Relaxed structures from a DFT study of the aqueous equilibrium [Co(NO3)(H2O)5]⁺ ⇌ [Co(NO3)(OH)(H2O)4] + H⁺; ligand, in any protonation state: nitrate

They can include metastable forms and fragments. Learned potentials proposed many of the starting structures.

A dissolved species (1 Co, 10 H, 1 N and 8 O atoms, charge +1, quartet), relaxed in B3LYP-D4 in a continuum of water:
20
pbc="F F F"
Co -0.104 -0.313 0.078
O -0.345 0.914 -1.647
N 0.334 1.927 -2.01
O -0.14 2.689 -2.857
O 1.462 2.131 -1.516
O -0.301 1.377 1.342
O 1.989 -0.051 0.006
O 0.046 -1.594 1.755
O -0.044 -1.947 -1.268
O -2.204 -0.621 0.127
H -2.667 -0.415 -0.702
H -0.2 -2.822 -0.876
H -0.778 -2.038 2.014
H 0.434 2.012 1.315
H 2.075 0.782 -0.516
H 0.387 -1.185 2.568
H 2.404 0.127 0.865
H 0.778 -2.034 -1.779
H -2.676 -0.127 0.816
H -0.448 1.186 2.283

A dissolved species (1 Co, 8 H, 1 N and 7 O atoms, charge +1, quartet), relaxed in B3LYP-D4 in a continuum of water:
17
pbc="F F F"
Co -0.025 -0.008 0.005
O -1.962 0.101 1.008
N -2.489 -0.742 0.22
O -3.655 -1.087 0.318
O -1.719 -1.201 -0.678
O 1.387 -0.368 -1.491
O 0.565 -1.708 1.087
O 1.196 1.139 1.254
O -0.645 1.691 -1.064
H 2.151 0.963 1.232
H 0.016 2.392 -1.189
H 1.829 -1.233 -1.48
H 1.509 -1.935 1.06
H 2.09 0.29 -1.622
H 1.102 2.103 1.186
H -1.441 2.133 -0.728
H 0.089 -2.531 0.884

A dissolved species (1 Co, 10 H, 1 N and 8 O atoms, charge +1, quartet), relaxed in B3LYP-D4 in a continuum of water:
20
pbc="F F F"
Co -0.108 -0.246 0.076
O -0.549 1.058 -1.549
N 0.065 2.103 -1.935
O -0.503 2.875 -2.711
O 1.226 2.328 -1.532
O -0.254 1.343 1.467
O 1.959 0.122 -0.15
O 0.275 -1.652 1.614
O -0.092 -1.791 -1.38
O -2.191 -0.557 0.287
H -2.478 -0.997 1.104
H 0.057 -2.685 -1.029
H -0.481 -2.187 1.905
H 0.509 1.942 1.507
H 1.964 0.976 -0.642
H 0.671 -1.296 2.426
H 2.434 0.287 0.68
H 0.56 -1.679 -2.091
H -2.62 -1.043 -0.435
H -0.445 1.099 2.387

A dissolved species (1 Co, 10 H, 1 N and 8 O atoms, charge +1, quartet), relaxed in B3LYP-D4 in a continuum of water:
20
pbc="F F F"
Co -0.167 -0.18 0.146
O -0.519 1.128 -1.49
N 0.087 2.209 -1.779
O 1.178 2.477 -1.232
O -0.42 2.974 -2.603
O -0.365 1.409 1.521
O 1.926 0.229 0.1
O 0.043 -1.524 1.775
O -0.015 -1.741 -1.277
O -2.253 -0.521 0.229
H -2.564 -1.034 0.992
H -0.041 -2.644 -0.922
H -0.144 -2.459 1.588
H 0.376 2.036 1.555
H 2.435 -0.407 -0.429
H 0.914 -1.513 2.204
H 1.944 1.073 -0.407
H 0.76 -1.711 -1.863
H -2.635 -0.957 -0.551
H -0.54 1.157 2.443

A dissolved species (1 Co, 10 H, 1 N and 8 O atoms, charge +1, quartet), relaxed in B3LYP-D4 in a continuum of water:
20
pbc="F F F"
Co 0.157 0.172 -0.16
O -0.179 -1.925 -0.303
N -0.751 -2.718 0.511
O -1.461 -2.262 1.432
O -0.594 -3.933 0.368
O 1.864 -0.095 -1.378
O -0.994 0.333 -1.935
O -1.559 0.415 1.046
O 1.361 -0.095 1.556
O 0.613 2.248 -0.119
H 0.107 2.776 0.519
H 2.455 0.673 -1.444
H -0.954 1.191 -2.387
H -1.421 0.956 1.84
H 1.904 0.664 1.823
H 1.687 -0.366 -2.293
H -1.94 0.136 -1.833
H -1.722 -0.504 1.365
H 0.529 2.714 -0.967
H 0.897 -0.382 2.359

A dissolved species (1 Co, 10 H, 1 N and 8 O atoms, charge +1, quartet), relaxed in B3LYP-D4 in a continuum of water:
20
pbc="F F F"
Co -0.199 -0.165 -0.206
O 1.801 0.123 0.464
N 2.213 0.872 1.408
O 3.365 0.723 1.824
O 1.458 1.739 1.891
O -0.854 1.747 0.435
O -0.66 -0.918 1.718
O -2.151 -0.576 -0.922
O 0.463 -2.074 -0.836
O 0.307 0.597 -2.114
H -1.603 -1.004 1.934
H -2.217 -0.711 -1.882
H -0.168 1.977 1.101
H -0.053 1.475 -2.319
H 0.48 -2.212 -1.797
H -2.822 0.093 -0.709
H -0.262 -1.776 1.939
H 1.256 0.65 -2.31
H 1.349 -2.322 -0.523
H -1.704 1.76 0.903

A dissolved species (1 Co, 10 H, 1 N and 8 O atoms, charge +1, quartet), relaxed in B3LYP-D4 in a continuum of water:
20
pbc="F F F"
Co -0.042 -0.317 -0.069
O 0.142 0.838 1.711
N 0.362 2.085 1.843
O 0.817 2.741 0.883
O 0.125 2.62 2.929
O 1.319 0.941 -1.08
O -1.359 -1.64 0.94
O 1.522 -1.507 0.718
O -1.668 0.879 -0.702
O -0.344 -1.555 -1.766
H 1.294 1.756 -0.527
H 1.035 1.211 -1.968
H -2.299 -1.542 0.715
H -1.321 -1.594 1.91
H 1.656 -2.371 0.295
H 2.397 -1.085 0.73
H -2.145 0.558 -1.485
H -1.458 1.81 -0.886
H 0.163 -1.322 -2.561
H -0.195 -2.506 -1.632

A dissolved species (1 Co, 8 H, 1 N and 7 O atoms, charge +1, quartet), relaxed in B3LYP-D4 in a continuum of water:
17
pbc="F F F"
Co 0.051 0.021 0.051
O -1.402 -1.205 1.129
N -0.891 -0.925 2.258
O 0.111 -0.147 2.221
O -1.333 -1.372 3.303
O 1.788 1.109 -0.36
O -1.002 1.817 0.356
O 1.144 -1.749 -0.232
O -0.637 -0.036 -1.926
H -1.401 2.219 -0.434
H 0.723 -2.567 0.079
H -0.372 0.702 -2.501
H 2.155 1.043 -1.257
H -1.701 1.81 1.03
H -0.433 -0.845 -2.424
H 1.755 2.058 -0.156
H 1.445 -1.932 -1.137

A dissolved species (1 Co, 10 H, 1 N and 8 O atoms, charge +1, quartet), relaxed in B3LYP-D4 in a continuum of water:
20
pbc="F F F"
Co 0.207 0.164 -0.102
O -1.834 0.613 0.302
N -2.793 -0.163 0.612
O -3.95 0.258 0.527
O -2.555 -1.325 1.001
O -0.344 -1.023 -1.762
O 0.254 1.869 -1.353
O 2.248 -0.153 -0.604
O 0.136 -1.525 1.161
O 0.673 1.433 1.534
H 0.372 -1.274 -2.368
H -0.813 -1.848 -1.552
H 1.056 1.974 -1.89
H 0.119 2.724 -0.913
H 2.616 -1.012 -0.34
H 2.871 0.511 -0.266
H 0.513 -2.332 0.777
H -0.835 -1.685 1.238
H 1.597 1.727 1.59
H 0.462 1.069 2.409

A dissolved species with 12 outer waters (1 Co, 34 H, 1 N and 20 O atoms, charge +1, quartet), relaxed in B3LYP-D4 in a continuum of water:
56
pbc="F F F"
Co 0.126 -0.704 -0.276
O -0.287 0.641 -1.913
N 0.314 1.738 -2.142
O -0.228 2.581 -2.859
O 1.441 1.934 -1.641
O 0.041 0.917 1.058
O 2.219 -0.489 -0.545
O 0.56 -2.062 1.339
O 0.079 -2.298 -1.687
O -1.97 -0.935 0.029
H -2.13 -1.354 0.909
H 0.571 -3.082 -1.335
H -0.22 -2.117 1.943
H 0.883 1.315 1.385
H 2.313 0.424 -0.878
H 1.312 -1.676 1.845
H 2.652 -0.528 0.34
H 0.434 -2.088 -2.591
H -2.383 -1.518 -0.653
H -0.523 0.812 1.862
O 2.725 4.398 -1.404
H 2.17 3.611 -1.592
H 2.096 5.113 -1.223
O -2.603 -2.473 -2.118
H -3.067 -3.323 -2.125
H -1.64 -2.677 -2.038
O -1.881 -0.463 -3.99
H -1.48 0.088 -3.288
H -2.303 -1.191 -3.488
O 1.361 -4.194 -0.236
H 0.88 -5.02 -0.076
H 1.104 -3.595 0.501
O -3.655 2.187 2.456
H -3.565 1.983 1.49
H -4.518 1.831 2.713
O 4.002 3.524 0.863
H 4.798 3.062 0.558
H 3.571 3.868 0.04
O -1.567 0.703 3.282
H -1.204 1.031 4.119
H -2.361 1.268 3.077
O 2.309 1.922 2.211
H 2.941 2.509 1.713
H 2.105 2.389 3.036
O -3.152 1.574 -0.147
H -3.915 1.487 -0.737
H -2.747 0.676 -0.114
O -1.842 -1.867 2.581
H -2.389 -2.443 3.134
H -1.819 -0.976 3.016
O 0.683 -1.544 -4.208
H 0.765 -2.258 -4.859
H -0.233 -1.192 -4.319
O 2.834 -0.731 2.119
H 2.74 0.235 2.314
H 3.653 -1.024 2.546

A dissolved species (1 Co, 7 H, 1 N and 7 O atoms, quartet), relaxed in B3LYP-D4 in a continuum of water:
16
pbc="F F F"
Co -0.265 -0.007 -0.342
O 0.705 0.334 1.614
N -0.26 0.985 2.12
O -1.27 1.142 1.383
O -0.205 1.433 3.26
O 0.377 1.951 -0.999
O -1.725 -0.118 -1.58
O 1.438 -0.892 -1.255
O -0.653 -1.999 0.479
H 0.748 1.969 -1.896
H -1.585 -2.251 0.38
H -1.912 -1.025 -1.86
H 1.916 -1.546 -0.72
H 1.051 2.365 -0.437
H 2.113 -0.273 -1.577
H -0.474 -2.067 1.431

A dissolved species (1 Co, 9 H, 1 N and 8 O atoms, quartet), relaxed in B3LYP-D4 in a continuum of water:
19
pbc="F F F"
Co 0.327 0.265 0.358
O -1.437 -0.456 -0.731
N -1.505 -1.316 -1.66
O -2.58 -1.888 -1.876
O -0.493 -1.571 -2.349
O -1.065 0.139 2.045
O 0.833 -1.834 0.626
O 1.454 0.121 -1.488
O -0.517 2.222 -0.157
O 1.722 1.05 1.449
H 1.494 0.959 -1.974
H -1.484 2.272 -0.087
H 1.49 -2.165 -0.008
H -1.956 0.475 1.856
H 2.585 0.643 1.288
H 0.871 -0.469 -2.019
H -0.187 2.922 0.429
H -0.752 0.666 2.798
H 1.202 -2.034 1.501

A dissolved species (1 Co, 5 H, 1 N and 6 O atoms, quartet), relaxed in B3LYP-D4 in a continuum of water:
13
pbc="F F F"
Co 0.404 -0.034 0.417
O -1.247 -0.666 -1.283
N -0.804 -1.826 -1.139
O 0.14 -1.969 -0.282
O -1.226 -2.789 -1.765
O -1.304 0.586 1.422
O 1.626 0.124 1.856
O 1.088 1.147 -1.132
H -1.159 1.263 2.103
H 2.54 -0.104 1.63
H 1.54 1.972 -0.887
H 0.442 1.388 -1.818
H -2.041 0.908 0.877

A dissolved species (1 Co, 7 H, 1 N and 7 O atoms, quartet), relaxed in B3LYP-D4 in a continuum of water:
16
pbc="F F F"
Co 0.349 -0.082 -0.209
O -1.348 -0.105 1.21
N -0.998 -1.174 1.799
O 0.051 -1.725 1.37
O -1.649 -1.638 2.729
O -1.164 -0.838 -1.603
O 1.813 -0.819 -1.205
O 1.603 0.84 1.294
O -0.075 1.829 -1.039
H -1.893 -1.317 -1.175
H -0.786 -1.47 -2.236
H 1.633 -0.866 -2.155
H 2.157 1.567 0.965
H 1.119 1.212 2.049
H 0.189 2.594 -0.503
H -0.999 1.99 -1.29

A dissolved species (1 Co, 9 H, 1 N and 8 O atoms, quartet), relaxed in B3LYP-D4 in a continuum of water:
19
pbc="F F F"
Co 0.428 0.293 -0.079
O -0.623 0.383 1.875
N -1.801 0.046 2.184
O -2.473 -0.672 1.407
O -2.279 0.427 3.261
O 1.476 1.855 0.373
O -1.19 1.557 -0.851
O 1.469 -0.119 -1.96
O -0.882 -1.284 -0.682
O 1.789 -1.18 0.783
H -1.576 -1.257 0.018
H 2.418 1.728 0.194
H -1.658 1.187 -1.616
H -0.861 2.42 -1.148
H 1.953 0.654 -2.293
H 0.877 -0.375 -2.686
H -0.493 -2.172 -0.647
H 1.936 -1.963 0.229
H 1.49 -1.527 1.639

A dissolved species (1 Co, 5 H, 1 N and 6 O atoms, quartet), relaxed in B3LYP-D4 in a continuum of water:
13
pbc="F F F"
Co 0.454 -0.015 0.173
O -0.457 1.094 -1.885
N -1.076 1.801 -1.065
O -0.876 1.552 0.181
O -1.843 2.698 -1.395
O -0.665 -1.62 -0.444
O 0.515 -0.399 2.224
O 2.274 0.195 -0.246
H -0.371 -2.506 -0.174
H 0.753 -1.305 2.485
H 2.452 0.376 -1.18
H -0.866 -1.678 -1.393
H -0.296 -0.192 2.718

A dissolved species (1 Co, 9 H, 1 N and 8 O atoms, quartet), relaxed in B3LYP-D4 in a continuum of water:
19
pbc="F F F"
Co 0.455 -0.14 0.223
O -0.153 -1.147 -1.651
N -1.324 -1.277 -2.113
O -1.506 -1.967 -3.123
O -2.284 -0.705 -1.542
O 0.815 1.096 1.991
O 1.994 1.007 -0.84
O -0.856 1.459 -0.435
O -1.292 -1.072 1.142
O 1.732 -1.508 0.698
H 1.34 1.89 1.797
H -2.015 -0.998 0.492
H 1.386 -2.399 0.549
H 1.937 1.969 -0.719
H -1.634 0.999 -0.807
H -1.612 -0.619 1.938
H 2.89 0.769 -0.55
H 1.323 0.621 2.669
H -1.195 2.02 0.281

A dissolved species with 12 outer waters (1 Co, 33 H, 1 N and 20 O atoms, quartet), relaxed in B3LYP-D4 in a continuum of water:
55
pbc="F F F"
Co -0.699 -0.165 -0.94
O -2.22 -0.038 0.69
N -3.052 -0.942 1.007
O -3.62 -1.603 0.118
O -3.285 -1.15 2.208
O 0.465 1.202 -0.036
O -1.885 1.192 -2.04
O 0.643 -0.41 -2.654
O -1.85 -1.708 -2.012
O 0.185 -1.748 0.184
H -2.643 -1.805 -1.446
H 0.762 0.862 0.821
H -1.836 1.037 -3.001
H -1.874 2.176 -1.89
H 1.354 0.27 -2.59
H 0.132 -0.258 -3.478
H -1.37 -2.568 -1.947
H 0.042 -2.626 -0.235
H -0.081 -1.831 1.143
O 2.92 -1.185 -0.038
H 1.962 -1.397 0.043
H 2.947 -0.425 -0.657
O -1.449 1.85 2.696
H -1.783 1.169 2.076
H -1.117 2.558 2.1
O -1.93 3.837 -1.53
H -1.448 4.358 -2.189
H -1.359 3.852 -0.717
O 2.116 -2.76 -2.562
H 2.651 -2.555 -1.774
H 1.605 -1.928 -2.699
O -0.174 -3.826 -1.563
H -0.258 -4.789 -1.503
H 0.705 -3.631 -1.978
O 0.658 0.38 3.66
H 1.457 0.484 3.087
H -0.036 0.988 3.301
O -0.454 -1.95 2.783
H -0.035 -1.132 3.158
H -1.41 -1.786 2.859
O -0.428 3.508 0.687
H 0.317 4.1 0.871
H -0.02 2.625 0.369
O 2.976 0.498 2.191
H 2.992 -0.124 1.423
H 3.148 1.37 1.803
O 2.529 1.166 -1.594
H 2.963 2.02 -1.736
H 1.767 1.317 -0.939
O 1.233 0.919 6.295
H 1.781 1.717 6.301
H 1.041 0.755 5.339
O -1.484 -0.301 -4.394
H -1.728 -0.583 -5.287
H -1.821 -0.987 -3.78

A dissolved species with 12 outer waters (1 Co, 31 H, 1 N and 19 O atoms, quartet), relaxed in B3LYP-D4 in a continuum of water:
52
pbc="F F F"
Co 0.12 0.461 -0.432
O 0.913 1.58 1.388
N -0.243 1.925 1.765
O -1.199 1.539 1.032
O -0.428 2.591 2.776
O 0.476 2.338 -1.377
O -1.179 -0.239 -1.756
O 1.907 -0.277 -1.284
O 0.034 -1.25 0.858
H -0.222 2.648 -2.008
H -0.435 -1.952 0.349
H -0.829 -0.165 -2.656
H 2.428 -0.768 -0.605
H 1.349 2.389 -1.82
H 2.475 0.46 -1.617
H -0.496 -1.122 1.694
O 4.002 -4.024 1.257
H 3.462 -4.661 1.751
H 4.181 -4.465 0.411
O -4.059 -2.76 0.061
H -4.223 -3.639 0.434
H -3.143 -2.805 -0.313
O -3.326 1.239 -1.877
H -3.965 0.824 -2.475
H -2.536 0.604 -1.825
O -3.952 -0.818 2.037
H -4.004 -1.509 1.335
H -4.037 0.042 1.56
O 4.711 2.429 0.072
H 5.635 2.16 -0.045
H 4.352 1.828 0.776
O 3.139 2.009 -2.085
H 3.772 2.206 -1.343
H 3.645 2.087 -2.906
O -1.638 3.183 -2.868
H -1.561 3.082 -3.828
H -2.329 2.53 -2.595
O -1.444 -0.884 3.053
H -1.41 -1.633 3.667
H -2.38 -0.869 2.711
O -4.008 1.66 0.768
H -3.105 1.863 1.077
H -3.873 1.498 -0.197
O 2.797 -1.556 0.95
H 1.829 -1.636 1.1
H 3.185 -2.456 1.057
O -1.512 -2.669 -0.906
H -1.18 -3.333 -1.529
H -1.414 -1.769 -1.364
O 3.6 0.859 2.016
H 3.399 -0.045 1.673
H 2.72 1.271 2.086
